Relaxed structures from a DFT study of an O vacancy holding one H in amorphous Ga-Zn oxide (Ga:Zn = 5:1)

They can include metastable forms and reference structures, such as a clean host or a free molecule. Learned potentials proposed many of the starting structures, and made any amorphous part.

A periodic cell (Ga60HO101Zn12, charge +1), relaxed in HSE06:
174
Lattice="12.8269 0 0 0 12.8269 0 0 0 12.8269" pbc="T T T"
O 5.412 6.094 0.039
O 8.164 5.142 0.127
Ga 1.506 4.05 0.295
O 2.382 8.928 0.331
Ga 5.103 12.743 0.266
Ga 6.38 4.578 0.379
O 10.33 8.833 0.47
Ga 8.451 9.155 0.5
O 6.721 2.764 0.74
Ga 3.871 9.893 0.856
O 12.416 4.751 0.971
O 12.738 7.505 0.994
O 0.039 10.296 1.038
Ga 1.248 11.734 1.014
O 11.276 1.121 1.05
O 3.833 0.818 1.333
Ga 5.732 7.542 1.295
Ga 10.947 10.383 1.332
Ga 3.563 2.568 1.43
O 2.132 5.5 1.379
Ga 0.211 1.768 1.532
Ga 1.064 8.843 1.565
O 6.291 12.507 1.632
O 7.43 8.182 1.778
O 2.727 11.143 1.838
Ga 8.663 4.825 1.874
O 9.107 10.466 1.876
O 1.792 2.88 1.991
Ga 0.558 6.179 2.072
Zn 7.054 1.404 2.199
O 6.918 5.072 2.328
O 4.953 9.478 2.324
O 0.754 0.141 2.415
O 9.655 3.332 2.371
O 4.485 3.874 2.364
Ga 11.308 4.36 2.425
Ga 10.254 1.54 2.533
O 10.054 5.872 2.45
Ga 3.499 5.498 2.56
O 4.709 6.808 2.643
O 8.733 0.546 2.708
O 12.064 2.716 2.905
Zn 5.698 11.182 2.899
O 1.528 7.726 2.999
Zn 3.125 0.002 3.087
O 11.483 10.748 3.12
Ga 8.703 11.647 3.214
Ga 5.957 4.075 3.517
O 12.388 5.564 3.528
Ga 7.736 8.777 3.503
Ga 12.422 12.203 3.706
O 6.941 2.571 3.795
Ga 10.652 6.846 3.908
Zn 4.694 8.361 3.852
O 7.298 10.59 3.928
O 11.145 0.67 3.984
Zn 1.888 3.312 3.986
O 9.443 8.342 4.024
O 11.915 8.199 4.137
O 4.329 11.743 4.128
O 2.901 1.665 4.33
O 2.824 5.092 4.253
Ga 10.725 9.683 4.48
Ga 0.805 7.813 4.698
O 6.518 8.038 4.659
Ga 11.804 2.232 4.801
O 9.562 11.217 4.819
O 0.353 3.425 5.156
O 5.48 4.856 5.157
Ga 8.162 2.619 5.257
O 3.644 7.709 5.28
O 0.347 11.769 5.291
O 10.114 2.901 5.428
O 10.638 5.735 5.43
Ga 3.889 5.886 5.531
Ga 12.457 5.072 5.633
O 8.221 0.863 5.74
O 1.416 9.211 5.783
Ga 4.749 11.732 5.843
O 0.736 6.501 6.003
Ga 8.183 10.811 6.011
Ga 3.391 1.655 6.066
O 11.216 9.709 6.291
O 4.861 0.645 6.434
Ga 6.852 4.457 6.426
Ga 7.059 7.832 6.388
Zn 9.966 0.271 6.505
O 11.852 1.225 6.499
Ga 3.109 8.952 6.541
O 7.761 6.125 6.646
O 8.456 9.038 6.61
O 6.465 11.267 6.601
Ga 0.491 0.121 6.691
Ga 0.126 10.075 6.789
Zn 6.756 0.578 6.905
O 4.039 10.448 6.913
Ga 9.605 5.845 6.977
O 2.059 0.893 7.147
Ga 10.672 2.848 7.254
O 3.283 3.02 7.342
O 11.968 4.163 7.329
O 4.14 5.901 7.355
O 9.134 11.606 7.422
Ga 10.12 8.77 7.467
O 5.755 8.416 7.553
Zn 1.055 7.261 7.849
O 0.6 11.508 7.846
O 9.416 4.209 7.934
O 10.383 7.088 7.947
H 8.523 3.85 7.951
O 2.88 8.101 8.14
Ga 5.751 10.292 8.142
O 9.902 1.507 8.184
O 6.118 4.191 8.23
Ga 4.223 4.288 8.195
O 0.033 8.864 8.255
Ga 4.55 7.455 8.605
O 6.962 0.776 8.741
Ga 2.387 1.811 8.767
O 1.108 5.689 8.913
Ga 12.808 4.265 8.955
Ga 8.893 10.921 9.081
O 10.177 9.571 9.168
O 7.296 10.09 9.202
O 4.851 11.504 9.296
Ga 8.624 1.061 9.378
O 0.986 2.807 9.55
Ga 1.211 11.523 9.599
Ga 11.918 9.338 9.738
Zn 5.381 0.473 9.757
O 3.965 1.835 9.797
O 1.58 0.443 9.912
O 3.509 4.472 9.907
Ga 6.562 4.963 9.895
O 5.454 6.454 9.923
O 11.464 4.304 10.136
O 8.285 5.436 10.191
O 4.95 8.909 10.187
Zn 9.594 3.946 10.336
O 12.367 11.05 10.274
O 9.084 12.29 10.284
Ga 2.112 5.6 10.426
O 2.288 10.285 10.38
O 8.324 2.483 10.498
Ga 4.088 10.514 10.613
Zn 6.889 9.257 10.892
O 11.543 1.003 11.029
Ga 0.53 1.573 10.988
Ga 4.219 3.161 11.032
O 2.907 7.117 10.996
O 12.585 8.355 11.116
O 5.971 3.798 11.272
Zn 1.709 8.646 11.34
Ga 4.692 7.286 11.477
O 0.887 5.01 11.646
O 5.852 0.843 11.677
Ga 8.777 6.357 11.711
Ga 11.92 12.108 11.674
Ga 11.764 4.716 11.948
O 10.633 6.281 11.926
O 8.007 7.974 11.871
Ga 7.255 2.037 11.952
Ga 8.81 11.968 12.128
O 10.34 3.535 12.284
O 7.732 10.534 12.265
O 4.354 11.2 12.349
Ga 10.432 1.758 12.353
O 0.72 12.598 12.362
Ga 11.532 7.75 12.489
O 8.737 0.928 12.594
O 0.574 2.463 12.608
O 3.302 3.369 12.596
O 5.08 8.59 12.746
O 10.552 11.503 12.67

A periodic cell (Ga60HO101Zn12, charge +1), relaxed in r2SCAN:
174
Lattice="12.8269 0 0 0 12.8269 0 0 0 12.8269" pbc="T T T"
O 5.337 6.011 0.202
O 2.441 8.663 0.236
Ga 1.553 4.089 0.288
Ga 5.062 12.742 0.277
O 8.007 5.151 0.384
Ga 8.446 9.164 0.49
O 10.292 8.811 0.595
O 6.683 2.721 0.804
Ga 3.833 9.78 0.756
O 0.009 10.313 0.817
Ga 1.261 11.726 0.796
Ga 6.211 4.528 0.909
O 11.34 1.058 0.967
O 12.491 4.791 0.963
O 12.753 7.61 1.103
O 3.731 0.706 1.327
Ga 5.75 7.62 1.334
Ga 10.995 10.427 1.257
Ga 0.294 1.799 1.438
Ga 3.571 2.488 1.431
O 2.222 5.539 1.379
Ga 1.186 9 1.562
O 6.346 12.52 1.579
O 9.165 10.746 1.717
O 7.45 8.249 1.824
O 2.437 10.727 1.78
O 1.825 2.94 1.968
Zn 7.106 1.385 2.136
Ga 8.643 4.78 2.08
Ga 0.662 6.26 2.073
O 0.876 0.139 2.184
O 4.621 3.864 2.204
O 4.941 9.471 2.229
O 9.741 3.325 2.45
Ga 11.394 4.382 2.418
O 10.093 5.885 2.394
Ga 10.509 1.592 2.501
Ga 3.621 5.476 2.544
O 6.922 4.84 2.714
O 4.783 6.838 2.704
Zn 5.633 11.234 2.827
O 12.154 2.694 2.852
O 8.875 0.695 2.988
O 1.594 7.79 3.014
O 11.613 10.683 3.084
Ga 8.764 11.665 3.211
Zn 2.732 12.723 3.428
O 12.492 5.55 3.513
Ga 7.692 8.904 3.55
Ga 12.613 12.149 3.53
Ga 10.601 6.925 3.817
Zn 4.589 8.45 3.823
O 7.274 10.731 3.791
O 11.359 0.592 3.911
O 7.1 2.376 3.904
Ga 5.859 3.76 3.917
Zn 1.825 3.397 3.983
O 9.417 8.419 4.007
O 4.237 11.675 4.064
O 11.897 8.189 4.202
O 2.619 1.658 4.345
O 3.021 5.056 4.274
Ga 10.766 9.713 4.502
Ga 8.588 1.663 4.647
H 4.704 2.897 4.728
Ga 0.819 7.784 4.684
O 6.416 8.282 4.69
O 1.111 11.988 4.75
O 9.625 11.203 4.786
Ga 11.955 2.025 4.965
O 0.294 3.427 5.224
O 10.53 5.704 5.244
O 10.121 2.514 5.336
O 3.644 7.73 5.29
O 5.755 5.019 5.396
Ga 12.338 5.085 5.559
Ga 4.042 5.932 5.574
O 8.174 0.393 5.842
O 1.388 9.168 5.802
Ga 4.772 11.749 5.779
Ga 3.552 1.857 5.907
O 0.677 6.458 5.985
Ga 8.306 11.255 6.136
O 4.945 0.707 6.203
Ga 6.977 8.231 6.419
O 11.243 9.803 6.351
Ga 0.965 12.737 6.41
O 12.198 0.872 6.476
Ga 3.13 8.993 6.549
O 8.436 9.354 6.638
O 6.454 11.299 6.668
Ga 9.526 5.986 6.79
O 7.724 6.599 6.787
Ga 6.885 4.965 6.858
O 3.954 10.559 6.886
Zn 6.662 0.691 6.958
Ga 0.132 9.8 6.973
O 2.353 0.835 7.062
Ga 10.065 3.115 7.108
O 8.669 4.311 7.069
Zn 10.617 0.141 7.187
O 3.274 3.106 7.299
O 11.574 4.202 7.27
O 4.174 5.989 7.431
Ga 10.03 8.852 7.46
O 5.616 8.555 7.595
O 0.796 11.361 7.647
O 10.458 7.144 7.734
O 9.338 11.696 7.669
Zn 1.103 7.15 7.808
O 2.809 8.137 8.136
O 9.896 1.694 8.222
Ga 4.192 4.344 8.214
Ga 5.695 10.383 8.201
O 6.089 4.245 8.359
O 0.015 8.69 8.409
Ga 2.362 1.808 8.649
O 6.927 0.913 8.767
Ga 12.618 4.174 8.824
O 1.02 5.546 8.804
Ga 4.482 7.571 8.762
O 10.087 9.469 9.249
O 7.224 10.127 9.298
Ga 8.857 10.878 9.252
O 4.755 11.589 9.309
Ga 8.61 1.068 9.398
O 0.915 2.806 9.436
Ga 1.185 11.498 9.479
O 1.485 0.437 9.731
Zn 5.345 0.517 9.778
O 3.887 1.814 9.762
Ga 11.831 9.267 9.817
O 3.504 4.469 9.929
O 5.489 6.494 10.043
O 12.274 11.069 10.043
O 11.391 4.354 10.129
Ga 6.54 4.948 10.059
O 4.857 8.979 10.13
O 8.282 5.381 10.345
Ga 2.027 5.522 10.323
O 2.189 10.284 10.4
O 9.023 12.331 10.366
Zn 9.578 3.928 10.483
O 8.423 2.413 10.626
Ga 3.992 10.55 10.597
O 2.896 7.06 10.829
Ga 0.508 1.565 10.901
O 11.489 1.033 10.958
Ga 4.186 3.105 11.02
Zn 6.756 9.18 10.961
O 5.959 3.631 11.233
O 12.525 8.343 11.206
Zn 1.666 8.565 11.287
Ga 11.878 12.103 11.504
O 0.877 5.04 11.639
Ga 4.599 7.088 11.603
O 5.814 0.831 11.684
Ga 8.711 6.279 11.923
O 7.979 7.934 11.925
Ga 7.156 2.112 11.957
Ga 11.78 4.725 11.962
O 10.595 6.255 12.049
O 0.727 12.582 12.136
Ga 8.759 11.973 12.247
Ga 10.371 1.73 12.331
O 7.69 10.511 12.259
O 10.372 3.529 12.363
O 4.272 11.185 12.366
O 0.616 2.48 12.525
O 10.555 11.436 12.507
O 3.304 3.331 12.594
Ga 11.511 7.726 12.619
O 5.147 8.53 12.648
O 8.691 0.926 12.758

A periodic cell (Ga60HO101Zn12, charge +1), relaxed in HSE06:
174
Lattice="12.8269 0 0 0 12.8269 0 0 0 12.8269" pbc="T T T"
O 5.432 6.103 0.08
O 2.45 8.687 0.245
Ga 1.473 4.101 0.282
Ga 5.066 12.754 0.297
O 8.001 5.165 0.369
Ga 8.464 9.182 0.497
O 10.303 8.817 0.594
O 6.806 2.73 0.835
Ga 6.174 4.519 0.784
Ga 3.844 9.796 0.777
O 0.015 10.329 0.846
Ga 1.27 11.735 0.838
O 11.342 1.028 1.011
O 12.443 4.811 0.956
O 12.75 7.627 1.1
O 3.728 0.739 1.309
Ga 3.531 2.517 1.305
Ga 5.788 7.607 1.266
Ga 11.007 10.419 1.276
O 2.162 5.538 1.364
Ga 0.287 1.803 1.475
Ga 1.196 9.006 1.565
O 6.335 12.568 1.616
O 9.185 10.72 1.744
O 4.565 3.978 1.787
O 7.454 8.269 1.812
O 2.435 10.721 1.795
O 1.822 2.935 1.968
Ga 8.61 4.745 2.052
Ga 0.634 6.276 2.077
O 0.892 0.15 2.225
Zn 7.102 1.417 2.219
O 4.944 9.515 2.249
O 9.735 3.313 2.43
Ga 11.367 4.388 2.415
Ga 3.638 5.471 2.438
O 10.047 5.859 2.427
Ga 10.516 1.597 2.527
O 4.771 6.856 2.609
O 6.888 4.836 2.669
Zn 5.644 11.248 2.841
O 12.14 2.71 2.856
O 8.901 0.675 3.019
O 1.57 7.795 3.018
O 11.623 10.693 3.108
Ga 8.773 11.65 3.22
Zn 2.75 12.795 3.442
O 12.459 5.562 3.509
Ga 7.696 8.897 3.541
Ga 12.621 12.152 3.56
Ga 10.587 6.906 3.828
Zn 4.614 8.415 3.783
O 7.285 10.722 3.798
O 11.388 0.614 3.94
Ga 5.986 3.777 3.914
O 7.227 2.411 3.99
Zn 1.87 3.425 3.978
O 9.415 8.409 4.014
H 4.704 2.92 4.072
O 4.25 11.747 4.065
O 3.094 5.051 4.198
O 11.882 8.176 4.2
O 2.653 1.703 4.422
Ga 10.766 9.698 4.505
Ga 8.671 1.627 4.691
Ga 0.799 7.783 4.681
O 6.437 8.248 4.68
O 9.629 11.185 4.792
O 1.113 12.024 4.787
Ga 11.982 2.034 5
O 0.314 3.441 5.208
O 10.535 5.708 5.276
O 3.686 7.711 5.275
O 10.162 2.517 5.379
O 5.767 4.899 5.462
Ga 4.079 5.906 5.529
Ga 12.338 5.082 5.566
O 1.392 9.152 5.807
Ga 4.778 11.763 5.771
O 8.211 0.378 5.881
Ga 3.449 1.764 6.034
O 0.68 6.452 5.974
Ga 8.318 11.241 6.14
O 4.94 0.74 6.188
Ga 6.984 8.214 6.409
O 11.256 9.771 6.351
O 12.196 0.879 6.512
Ga 3.147 8.977 6.518
Ga 0.925 12.709 6.459
O 8.43 9.343 6.644
O 6.456 11.315 6.655
Ga 9.511 5.992 6.803
O 7.705 6.575 6.784
Zn 6.665 0.692 6.943
Ga 6.897 4.932 6.917
O 3.967 10.549 6.851
Ga 0.138 9.769 6.988
Ga 10.088 3.128 7.144
O 8.688 4.313 7.116
Zn 10.595 0.165 7.219
O 2.311 0.78 7.166
O 3.252 3.088 7.317
O 11.61 4.182 7.281
O 4.191 5.966 7.384
Ga 10.029 8.86 7.468
O 5.636 8.571 7.593
O 0.773 11.333 7.681
O 9.368 11.653 7.66
Zn 1.12 7.127 7.805
O 10.418 7.15 7.758
O 2.835 8.116 8.102
O 9.872 1.704 8.244
Ga 4.185 4.341 8.2
Ga 5.713 10.398 8.183
O 6.073 4.224 8.406
O 0.017 8.664 8.417
Ga 2.342 1.798 8.728
Ga 4.503 7.557 8.715
O 6.918 0.853 8.758
O 1.016 5.538 8.821
Ga 12.615 4.175 8.858
Ga 8.862 10.878 9.243
O 10.098 9.478 9.252
O 7.227 10.137 9.297
O 4.765 11.554 9.321
Ga 8.578 1.081 9.411
O 0.894 2.789 9.478
Ga 1.193 11.491 9.505
O 1.488 0.426 9.796
Zn 5.351 0.494 9.805
O 3.913 1.817 9.75
Ga 11.836 9.256 9.82
O 3.479 4.474 9.897
O 5.46 6.492 9.993
O 11.348 4.348 10.119
Ga 6.499 4.95 10.109
O 12.298 11.047 10.083
O 4.845 8.933 10.168
Ga 2.018 5.529 10.344
O 9.027 12.335 10.344
O 8.242 5.389 10.36
O 2.207 10.278 10.402
Zn 9.529 3.923 10.502
O 8.315 2.446 10.59
Ga 4.005 10.53 10.62
O 2.873 7.06 10.856
O 11.498 1.002 10.983
Ga 0.501 1.558 10.954
Ga 4.161 3.128 10.995
Zn 6.781 9.212 10.97
O 12.516 8.341 11.213
O 5.895 3.695 11.348
Zn 1.657 8.568 11.308
Ga 4.609 7.202 11.539
Ga 11.907 12.081 11.538
O 0.825 5.042 11.62
O 5.83 0.832 11.706
Ga 11.739 4.727 11.949
Ga 8.694 6.299 11.919
O 7.995 7.963 11.926
Ga 7.2 2.064 12.013
O 10.577 6.263 12.045
Ga 8.796 11.973 12.214
O 0.733 12.595 12.186
O 10.351 3.507 12.345
O 7.714 10.532 12.269
Ga 10.426 1.717 12.366
O 4.271 11.205 12.375
O 3.105 3.223 12.451
O 10.569 11.429 12.523
O 0.502 2.499 12.562
Ga 11.507 7.72 12.62
O 8.735 0.918 12.712
O 5.153 8.601 12.658
